Relaxed structures from a DFT study of an O vacancy near the interface of Al2O3 on Ge(001)

They can include metastable forms and reference structures, such as a clean host or a free molecule. Learned potentials proposed many of the starting structures, and made any amorphous part.

A reaction's end (Al52Ge96H6O89), relaxed in r2SCAN:
243
Lattice="11.3521 0 0 0 11.3521 0 0.9681 0.4424 29.8057" pbc="T T T"
O 8.523 8.747 0.078
Ge 5.028 10.568 0.421
Ge 2.062 1.954 0.514
Ge 4.4 4.224 0.473
Ge 7.489 1.413 0.69
Ge 10.593 4.871 0.727
Ge 1.073 6.533 0.807
Ge 7.463 7.445 0.836
Ge 9.881 9.708 0.874
Ge 3.361 0.315 1.882
Ge 5.984 2.932 1.904
Ge 0.3 3.029 1.909
Ge 3.084 5.738 1.942
Ge 5.836 8.799 1.98
Ge 8.855 5.852 2.098
Ge 0.247 8.469 2.062
Ge 8.779 0.058 2.193
Ge 1.766 10.115 3.207
Ge 4.474 7.248 3.326
Ge 10.295 1.547 3.38
Ge 1.768 4.303 3.449
Ge 7.349 4.403 3.361
Ge 4.649 1.592 3.486
Ge 7.343 9.997 3.541
Ge 10.2 7.229 3.614
Ge 0.378 0.128 4.764
Ge 8.815 2.969 4.773
Ge 5.945 5.848 4.77
Ge 3.093 8.679 4.755
Ge 5.995 0.132 4.902
Ge 3.174 2.944 4.883
Ge 0.329 5.745 4.859
Ge 8.784 8.644 4.964
Ge 4.569 4.419 6.24
Ge 10.236 4.352 6.24
Ge 1.712 7.238 6.232
Ge 4.532 10.051 6.229
Ge 10.269 10.101 6.239
Ge 1.754 1.514 6.261
Ge 7.433 1.561 6.268
Ge 7.361 7.195 6.287
Ge 0.312 2.944 7.647
Ge 8.863 0.151 7.681
Ge 5.985 2.987 7.655
Ge 3.147 5.825 7.654
Ge 8.82 5.773 7.651
Ge 0.288 8.642 7.659
Ge 5.954 8.651 7.657
Ge 3.159 11.458 7.674
Ge 4.58 1.536 9.089
Ge 10.271 1.565 9.101
Ge 1.734 4.372 9.073
Ge 7.411 4.382 9.072
Ge 4.557 7.239 9.069
Ge 10.226 7.195 9.087
Ge 1.718 10.06 9.056
Ge 7.407 10.059 9.069
Ge 6.004 5.833 10.449
Ge 3.121 8.645 10.448
Ge 3.134 2.931 10.515
Ge 8.821 2.972 10.478
Ge 11.668 5.778 10.51
Ge 8.79 8.607 10.499
Ge 0.354 11.498 10.482
Ge 6.029 11.495 10.516
Ge 4.608 4.402 11.827
Ge 4.532 10.051 11.844
Ge 10.253 10.071 11.809
Ge 7.465 1.575 11.947
Ge 10.23 4.345 11.924
Ge 1.736 7.249 11.894
Ge 1.729 1.512 12.005
Ge 7.36 7.197 11.971
Ge 3.211 5.813 13.23
Ge 6.036 3.068 13.294
Ge 5.863 8.646 13.317
Ge 11.653 8.708 13.252
Ge 8.916 11.446 13.29
Ge 11.552 2.87 13.41
Ge 8.832 5.764 13.358
Ge 3.241 11.44 13.377
Ge 1.74 4.423 14.554
Ge 7.31 10.145 14.578
Ge 4.725 1.588 14.692
Ge 10.189 7.367 14.662
Ge 4.537 7.144 14.827
Ge 1.715 10.018 14.771
Ge 7.563 4.238 14.882
Ge 10.318 1.273 14.987
H 1.809 1.589 15.274
Ge 2.848 2.645 15.763
Ge 11.706 5.92 15.834
Ge 6.505 0.6 15.968
Ge 6.405 6.043 16.049
Ge 8.561 8.686 15.997
Ge 8.398 2.236 16.163
Ge 2.747 8.286 16.166
Ge 0.562 11.275 16.536
O 7.562 7.307 16.642
O 1.402 7.077 16.891
H 11.004 5.146 16.965
H 1.305 1.062 17.224
H 6.065 0.285 17.389
O 8.992 9.649 17.369
O 2.732 2.688 17.498
O 6.213 3.275 17.526
O 3.282 9.096 17.586
O 5.935 5.994 17.82
O 11.671 10.195 17.879
O 8.738 2.309 17.968
O 6.209 9.199 17.999
Al 6.585 7.557 18.541
Al 5.655 4.455 18.632
Al 1.014 6.665 18.644
Al 1.745 3.262 18.75
Al 4.607 9.161 18.672
Al 7.014 2.328 18.832
O 1.859 5.099 18.798
O 11.362 3.094 19.05
Al 8.582 9.428 19.046
O 5.792 1.171 19.164
O 10.708 6.155 19.314
O 8.137 7.697 19.373
Al 9.816 2.202 19.545
Al 11.829 9.545 19.473
O 5.045 7.733 19.631
O 1.37 8.049 19.585
O 4.459 4.702 19.843
O 10.149 9.101 19.898
O 4.39 10.387 19.929
O 6.799 3.871 19.981
Al 11.059 4.584 20.148
O 7.712 10.578 20.051
O 8.104 1.789 20.203
Al 6.01 11.192 20.17
O 2.491 3.075 20.334
Al 2.785 4.933 20.39
Al 9.761 7.387 20.356
O 10.253 0.688 20.554
O 9.637 3.727 20.681
O 1.361 10.671 20.674
Al 3.092 10.481 21.123
O 1.025 5.036 21.232
O 3.048 6.498 21.214
Al 8.492 0.318 21.34
Al 5.622 4.405 21.289
Al 4.549 7.522 21.324
Al 8.133 3.151 21.409
Al 11.606 0.413 21.642
O 5.653 6.123 21.719
O 11.087 7.352 21.73
O 8.725 6.914 21.809
Al 2.701 2.385 21.94
Al 1.385 6.7 21.855
O 3.487 8.992 22.033
O 6.23 11.489 21.951
O 3.422 0.653 22.051
O 4.522 3.293 22.134
O 6.222 8.498 22.146
O 0.938 1.875 22.328
Al 7.049 6.962 22.332
O 7.169 4.2 22.435
O 8.612 1.737 22.489
O 8.481 10.351 22.682
Al 4.906 0.602 23.062
Al 9.984 7.075 23.074
Al 6.747 9.866 23.127
O 11.256 10.866 23.145
O 2.529 3.24 23.547
O 1.622 6.763 23.548
Al 3.835 9.071 23.784
Al 4.248 3.452 23.892
O 5.101 10.381 23.875
O 7.385 6.431 23.994
Al 9.738 10.247 23.986
Al 0.839 2.675 24.065
Al 8.8 1.85 24.198
Al 7.085 4.569 24.177
O 10.337 5.769 24.243
O 9.948 8.442 24.182
O 4.815 1.816 24.332
O 10.253 2.872 24.403
O 4.421 7.592 24.387
O 7.342 2.749 24.647
O 5.272 4.772 24.57
Al 1.025 10.901 24.561
Al 12.097 5.926 24.697
O 2.569 10.017 24.651
O 7.128 9.122 24.85
O 9 11.604 24.97
O 1.282 1.22 25.062
O 0.82 4.238 25.179
Al 9.916 4.376 25.399
Al 7.639 7.475 25.398
Al 4.889 6.353 25.459
O 11.18 10.055 25.571
O 8.139 4.701 25.726
Al 10.703 8.241 25.944
Al 5.162 1.463 26.075
O 12.005 6.965 26.134
O 6.565 11.729 26.195
Al 6.416 9.974 26.294
Al 7.286 3.231 26.401
O 9.039 7.63 26.434
Al 3.23 10.139 26.377
O 3.708 0.57 26.467
O 6.328 6.896 26.486
O 2.756 3.092 26.623
O 3.758 5.875 26.728
Al 8.386 11.694 26.731
Al 2.111 1.435 26.761
O 5.616 2.981 26.85
O 8.463 2.141 27.034
Al 0.896 3.834 26.957
O 2.748 8.493 26.959
O 4.869 9.59 26.962
O 10.432 4.026 27.055
O 1.679 10.958 27.223
Al 2.131 6.818 27.267
O 7.921 9.965 27.329
Al 11.257 10.562 27.435
O 11.941 2.164 27.504
Al 3.468 4.327 27.601
O 9.99 11.742 27.55
O 10.716 8.897 27.66
Al 10.138 2.263 27.791
O 1.771 5.07 27.864
Al 8.983 8.668 27.964
Al 6.391 6.822 28.292
Al 3.869 8.599 28.436
O 6.248 5.178 28.868
O 7.994 7.459 28.91
H 5.55 10.521 28.875
O 2.615 1.353 28.979
O 2.534 7.317 28.968
Al 2.125 11.036 28.994
O 5.235 7.778 29.082
H 10.974 5.046 29.161
O 11.76 10.799 29.303
O 3.955 3.763 29.357
O 3.287 9.913 29.448
O 9.666 2.569 29.477
O 7.333 0.734 29.668

A reaction's end (Al52Ge96H6O89), relaxed in r2SCAN:
243
Lattice="11.3521 0 0 0 11.3521 0 0.9681 0.4424 29.8057" pbc="T T T"
O 8.51 8.741 0.081
Ge 5 10.57 0.411
Ge 2.047 1.96 0.522
Ge 4.385 4.231 0.488
Ge 7.462 1.417 0.683
Ge 10.57 4.869 0.723
Ge 1.055 6.528 0.814
Ge 7.443 7.438 0.829
Ge 9.865 9.702 0.878
Ge 3.331 0.307 1.887
Ge 5.951 2.92 1.917
Ge 0.267 3.021 1.911
Ge 3.05 5.722 1.964
Ge 5.799 8.786 1.965
Ge 8.821 5.837 2.095
Ge 0.213 8.451 2.077
Ge 8.743 0.048 2.187
Ge 1.725 10.101 3.213
Ge 4.438 7.24 3.33
Ge 10.251 1.536 3.383
Ge 7.31 4.393 3.366
Ge 4.605 1.58 3.501
Ge 1.725 4.285 3.466
Ge 7.299 9.984 3.535
Ge 10.155 7.209 3.623
Ge 0.32 0.102 4.767
Ge 8.76 2.948 4.779
Ge 5.894 5.827 4.775
Ge 3.043 8.657 4.76
Ge 5.941 0.104 4.91
Ge 3.119 2.917 4.907
Ge 0.274 5.718 4.873
Ge 8.728 8.621 4.969
Ge 1.658 7.214 6.239
Ge 4.472 10.022 6.24
Ge 1.685 1.477 6.274
Ge 7.373 1.537 6.275
Ge 10.173 4.324 6.252
Ge 4.518 4.399 6.256
Ge 7.301 7.168 6.297
Ge 10.207 10.076 6.252
Ge 8.784 0.117 7.693
Ge 11.576 2.892 7.657
Ge 5.923 2.954 7.674
Ge 8.75 5.739 7.666
Ge 3.08 5.793 7.668
Ge 5.881 8.611 7.669
Ge 11.576 8.607 7.668
Ge 3.084 11.415 7.688
Ge 4.497 1.502 9.094
Ge 10.176 1.52 9.132
Ge 1.655 4.315 9.058
Ge 7.353 4.34 9.102
Ge 4.484 7.204 9.097
Ge 10.154 7.163 9.094
Ge 1.644 10.017 9.083
Ge 7.317 10.029 9.079
Ge 3.029 2.875 10.516
Ge 8.732 2.916 10.544
Ge 11.584 5.704 10.488
Ge 5.922 5.775 10.469
Ge 3.042 8.603 10.491
Ge 8.713 8.586 10.496
Ge 11.609 11.445 10.505
Ge 5.922 11.457 10.531
Ge 4.502 4.328 11.825
Ge 1.649 7.143 11.875
Ge 7.288 7.17 11.947
Ge 4.426 10.044 11.9
Ge 10.15 10.038 11.851
Ge 1.617 1.468 12.028
Ge 7.332 1.508 11.998
Ge 10.197 4.277 11.961
Ge 3.12 5.725 13.241
Ge 11.533 8.563 13.202
Ge 5.838 2.972 13.345
Ge 8.752 5.714 13.311
Ge 5.803 8.62 13.304
Ge 3.021 11.361 13.448
Ge 8.828 11.439 13.353
Ge 11.475 2.785 13.503
Ge 1.718 4.313 14.647
Ge 7.243 10.08 14.61
Ge 10.108 7.25 14.661
Ge 4.512 1.464 14.811
Ge 7.411 4.253 14.778
Ge 4.458 7.118 14.758
Ge 1.502 9.851 14.762
Ge 10.021 1.415 15.103
Ge 11.693 5.881 15.857
Ge 6.377 0.502 16.014
Ge 6.281 6.027 16.006
Ge 8.52 8.595 15.994
Ge 2.773 8.285 16.131
H 1.568 0.95 16.156
Ge 3.071 2.937 16.197
Ge 11.712 11.345 16.312
Ge 7.961 2.425 16.372
O 7.469 7.242 16.659
O 1.431 7.068 16.842
H 11.013 5.17 17.04
H 1.82 2.427 17.141
O 9.102 9.499 17.345
O 6.438 3.176 17.41
O 3.578 9.1 17.423
H 5.902 11.469 17.4
O 3.682 3.68 17.722
O 5.81 5.881 17.748
O 11.684 10.912 18.004
O 8.772 2.345 18.054
O 6.478 9.171 18.178
Al 5.324 4.274 18.456
Al 1.017 6.821 18.62
Al 6.612 7.38 18.555
Al 1.969 3.412 18.656
Al 4.774 9.19 18.662
O 1.811 5.229 18.883
Al 7.106 2.441 18.989
O 11.519 3.157 18.994
Al 8.374 9.394 18.966
O 5.817 1.325 19.248
O 1.329 8.36 19.259
O 10.786 6.242 19.355
O 8.157 7.606 19.392
Al 11.722 9.806 19.374
Al 9.946 2.258 19.518
O 5.076 7.719 19.595
O 6.675 3.98 19.77
O 10.083 9.191 19.82
O 4.44 4.839 19.893
O 4.466 10.431 19.891
O 7.734 10.678 20.033
Al 11.236 4.639 20.101
Al 6.045 11.312 20.21
O 8.167 1.908 20.343
O 2.557 3.126 20.291
Al 9.806 7.476 20.336
Al 2.8 5.036 20.444
O 10.32 0.731 20.538
O 9.823 3.753 20.694
O 1.388 10.75 20.677
Al 3.124 10.522 21.076
Al 5.692 4.455 21.183
O 3.031 6.648 21.201
Al 8.593 0.333 21.331
O 1.103 5.06 21.329
Al 4.609 7.568 21.313
Al 8.448 3.134 21.608
Al 11.66 0.478 21.659
O 5.712 6.159 21.728
O 11.19 7.449 21.733
O 8.811 7.001 21.823
Al 2.768 2.434 21.905
O 3.479 0.696 22.015
Al 1.431 6.717 21.966
O 3.554 9.065 22.018
O 6.278 11.528 21.992
O 4.627 3.324 22.103
O 6.266 8.54 22.119
O 1.003 1.935 22.335
Al 7.119 7.012 22.304
O 7.317 4.233 22.359
O 8.851 1.682 22.576
O 8.53 10.359 22.669
Al 4.932 0.629 23.071
Al 10.068 7.134 23.069
Al 6.784 9.906 23.115
O 11.296 10.92 23.159
O 2.61 3.289 23.524
O 1.7 6.802 23.638
Al 4.335 3.482 23.847
Al 3.871 9.108 23.776
O 5.138 10.411 23.891
O 7.436 6.464 23.967
Al 9.779 10.274 23.978
Al 0.925 2.719 24.07
Al 7.146 4.61 24.116
O 10.396 5.804 24.237
O 10.013 8.48 24.194
O 4.843 1.842 24.338
Al 8.884 1.852 24.29
O 10.312 2.913 24.442
O 4.458 7.626 24.379
O 5.339 4.802 24.543
O 7.391 2.777 24.583
Al 1.062 10.938 24.575
Al 12.137 5.951 24.745
O 2.602 10.043 24.658
O 7.158 9.14 24.84
O 9.034 11.585 25.005
O 1.335 1.257 25.073
O 0.89 4.264 25.197
Al 9.95 4.419 25.406
Al 4.913 6.371 25.442
Al 7.662 7.491 25.387
O 11.226 10.09 25.593
O 8.172 4.728 25.692
Al 10.729 8.276 25.957
Al 5.18 1.479 26.078
O 6.587 0.393 26.2
O 12.015 6.989 26.175
Al 7.312 3.254 26.341
Al 6.429 9.987 26.278
O 9.061 7.648 26.426
Al 3.252 10.156 26.384
O 3.731 0.587 26.485
O 6.35 6.906 26.476
O 2.772 3.105 26.671
O 3.776 5.893 26.717
Al 8.399 11.69 26.748
Al 2.135 1.45 26.794
O 5.661 2.998 26.83
O 8.514 2.161 26.938
Al 0.924 3.849 26.974
O 2.763 8.515 26.979
O 4.888 9.604 26.963
O 10.462 4.068 27.064
O 1.697 10.976 27.243
Al 2.147 6.842 27.284
O 7.923 9.968 27.334
Al 11.268 10.588 27.449
O 11.942 2.179 27.512
Al 3.481 4.359 27.618
O 9.987 11.757 27.594
O 10.718 8.925 27.671
Al 10.144 2.288 27.785
O 1.79 5.096 27.883
Al 8.987 8.672 27.963
Al 6.391 6.828 28.283
Al 3.881 8.616 28.452
O 6.22 5.191 28.877
O 7.999 7.45 28.898
H 5.538 10.535 28.856
O 2.614 1.358 28.983
O 2.546 7.332 28.988
Al 2.132 11.037 29.013
O 5.251 7.795 29.084
H 10.958 5.044 29.153
O 11.768 10.802 29.326
O 3.951 3.767 29.372
O 9.606 2.603 29.453
O 3.299 9.923 29.474
O 7.305 0.742 29.658

A reaction's end (Al52Ge96H6O89), relaxed in r2SCAN:
243
Lattice="11.3521 0 0 0 11.3521 0 0.9681 0.4424 29.8057" pbc="T T T"
O 8.518 8.76 0.088
Ge 5.024 10.582 0.43
Ge 2.058 1.967 0.524
Ge 4.395 4.237 0.482
Ge 7.484 1.426 0.699
Ge 10.589 4.885 0.736
Ge 1.069 6.546 0.817
Ge 7.459 7.458 0.846
Ge 9.876 9.721 0.884
Ge 3.357 0.328 1.892
Ge 5.98 2.944 1.914
Ge 0.295 3.042 1.919
Ge 3.079 5.752 1.951
Ge 5.831 8.813 1.99
Ge 8.85 5.865 2.108
Ge 0.243 8.482 2.072
Ge 8.773 0.072 2.203
Ge 1.761 10.129 3.217
Ge 4.469 7.261 3.336
Ge 10.29 1.56 3.39
Ge 7.343 4.416 3.371
Ge 4.644 1.605 3.496
Ge 1.764 4.317 3.458
Ge 10.195 7.243 3.624
Ge 7.338 10.01 3.551
Ge 0.373 0.142 4.773
Ge 8.809 2.982 4.782
Ge 5.94 5.861 4.78
Ge 3.088 8.692 4.764
Ge 5.989 0.144 4.912
Ge 3.17 2.957 4.893
Ge 0.324 5.758 4.869
Ge 8.779 8.658 4.974
Ge 10.231 4.365 6.249
Ge 1.706 7.252 6.242
Ge 4.527 10.064 6.239
Ge 10.264 10.115 6.249
Ge 1.749 1.528 6.271
Ge 7.428 1.574 6.278
Ge 4.564 4.432 6.25
Ge 7.355 7.208 6.297
Ge 3.153 0.119 7.684
Ge 8.858 0.164 7.691
Ge 0.307 2.958 7.657
Ge 5.979 3 7.665
Ge 3.142 5.838 7.663
Ge 8.815 5.786 7.661
Ge 0.282 8.655 7.669
Ge 5.949 8.665 7.667
Ge 4.575 1.55 9.099
Ge 10.266 1.578 9.11
Ge 1.728 4.386 9.083
Ge 7.405 4.395 9.081
Ge 10.22 7.208 9.097
Ge 4.551 7.252 9.079
Ge 1.713 10.073 9.065
Ge 7.401 10.073 9.079
Ge 0.347 0.159 10.491
Ge 6.023 0.157 10.526
Ge 3.128 2.945 10.524
Ge 8.816 2.986 10.488
Ge 5.998 5.846 10.459
Ge 11.662 5.791 10.52
Ge 8.783 8.62 10.509
Ge 3.115 8.657 10.458
Ge 4.601 4.416 11.837
Ge 10.247 10.084 11.818
Ge 10.225 4.358 11.935
Ge 1.73 7.263 11.904
Ge 4.525 10.065 11.854
Ge 1.723 1.526 12.014
Ge 7.458 1.59 11.956
Ge 7.354 7.21 11.981
Ge 3.204 5.827 13.241
Ge 6.029 3.082 13.303
Ge 5.856 8.659 13.327
Ge 11.647 8.722 13.262
Ge 8.91 11.459 13.299
Ge 11.547 2.883 13.421
Ge 8.825 5.777 13.369
Ge 3.233 11.453 13.386
Ge 1.737 4.434 14.567
Ge 7.305 10.156 14.588
Ge 4.719 1.6 14.7
Ge 10.184 7.379 14.673
Ge 4.529 7.159 14.838
Ge 1.707 10.033 14.781
Ge 7.554 4.252 14.891
Ge 10.308 1.285 14.996
H 1.8 1.599 15.287
Ge 2.841 2.653 15.774
Ge 11.701 5.931 15.845
Ge 6.502 0.615 15.975
Ge 8.556 8.697 16.007
Ge 6.398 6.056 16.059
Ge 8.391 2.252 16.173
Ge 2.739 8.3 16.176
Ge 0.55 11.286 16.548
O 7.558 7.316 16.651
O 1.396 7.091 16.901
H 10.997 5.161 16.978
H 1.281 1.075 17.246
H 6.059 0.302 17.395
O 8.986 9.661 17.379
O 2.723 2.696 17.509
O 6.209 3.29 17.535
O 3.275 9.107 17.597
O 5.927 6.008 17.83
O 11.665 10.199 17.886
O 8.733 2.322 17.978
O 6.2 9.209 18.003
Al 5.65 4.468 18.641
Al 6.579 7.57 18.55
Al 1.008 6.678 18.654
Al 4.601 9.174 18.68
Al 7.008 2.341 18.841
Al 1.739 3.276 18.759
O 1.855 5.112 18.807
O 11.356 3.108 19.06
Al 8.577 9.441 19.056
O 5.786 1.185 19.171
O 10.703 6.168 19.323
O 8.131 7.711 19.383
Al 11.824 9.557 19.483
Al 9.81 2.216 19.554
O 5.041 7.748 19.642
O 1.364 8.06 19.598
O 4.453 4.714 19.852
O 10.143 9.114 19.909
O 4.384 10.401 19.938
O 6.793 3.884 19.99
O 7.705 10.592 20.06
O 8.098 1.803 20.213
Al 11.054 4.597 20.158
Al 6.003 11.208 20.179
O 2.485 3.088 20.343
Al 2.779 4.946 20.399
Al 9.755 7.4 20.366
O 10.247 0.702 20.563
O 9.631 3.741 20.691
O 1.355 10.685 20.682
Al 3.086 10.494 21.133
O 1.02 5.051 21.241
O 3.043 6.511 21.223
Al 8.485 0.332 21.35
Al 5.616 4.418 21.298
Al 4.544 7.535 21.334
Al 8.128 3.164 21.419
Al 11.599 0.426 21.651
O 5.647 6.136 21.729
O 11.081 7.365 21.74
O 8.719 6.927 21.819
Al 2.695 2.399 21.949
Al 1.38 6.715 21.863
O 3.482 9.005 22.043
O 6.225 11.503 21.96
O 3.416 0.667 22.06
O 4.515 3.307 22.143
O 6.216 8.51 22.157
O 0.932 1.888 22.337
Al 7.044 6.974 22.342
O 7.163 4.213 22.445
O 8.608 1.75 22.499
O 8.475 10.364 22.692
Al 4.9 0.616 23.072
Al 9.978 7.088 23.083
Al 6.741 9.879 23.138
O 11.25 10.879 23.155
O 2.523 3.252 23.557
O 1.616 6.777 23.557
Al 3.829 9.084 23.794
Al 4.243 3.465 23.901
O 5.096 10.395 23.884
O 7.379 6.444 24.004
Al 9.732 10.261 23.996
Al 0.834 2.688 24.075
Al 8.795 1.863 24.208
Al 7.079 4.582 24.187
O 9.942 8.455 24.192
O 4.809 1.83 24.341
O 10.331 5.782 24.253
O 10.248 2.885 24.413
O 4.415 7.606 24.398
O 5.266 4.785 24.579
Al 1.019 10.914 24.571
O 7.337 2.762 24.657
Al 12.091 5.94 24.706
O 2.564 10.031 24.661
O 7.123 9.135 24.86
O 8.995 11.617 24.979
O 1.276 1.233 25.072
O 12.167 4.252 25.189
Al 9.911 4.39 25.409
Al 7.633 7.487 25.408
Al 4.883 6.366 25.469
O 11.175 10.068 25.581
O 8.133 4.715 25.736
Al 10.697 8.254 25.954
Al 5.157 1.476 26.085
O 11.999 6.978 26.144
O 6.56 0.39 26.205
Al 6.41 9.987 26.305
Al 7.281 3.244 26.412
O 9.033 7.643 26.445
Al 3.225 10.152 26.386
O 3.703 0.583 26.476
O 6.322 6.908 26.496
O 2.751 3.106 26.633
O 3.753 5.888 26.738
Al 8.381 11.707 26.741
Al 2.106 1.448 26.77
O 5.611 2.994 26.86
O 8.458 2.154 27.044
Al 0.891 3.847 26.967
O 2.742 8.506 26.968
O 4.863 9.603 26.973
O 10.427 4.039 27.064
O 1.674 10.972 27.233
Al 2.125 6.831 27.277
O 7.915 9.978 27.339
Al 11.252 10.575 27.445
O 11.935 2.178 27.514
Al 3.462 4.34 27.611
O 9.985 11.755 27.56
O 10.711 8.91 27.669
Al 10.133 2.276 27.801
O 1.765 5.083 27.874
Al 8.978 8.681 27.974
Al 6.386 6.835 28.302
Al 3.864 8.612 28.445
O 6.244 5.191 28.878
O 7.988 7.472 28.92
H 5.545 10.532 28.886
O 2.61 1.366 28.989
O 2.529 7.33 28.977
Al 2.12 11.049 29.004
O 5.229 7.79 29.091
H 10.969 5.059 29.171
O 11.754 10.812 29.313
O 3.95 3.776 29.367
O 9.662 2.583 29.487
O 3.281 9.925 29.458
O 7.33 0.746 29.674
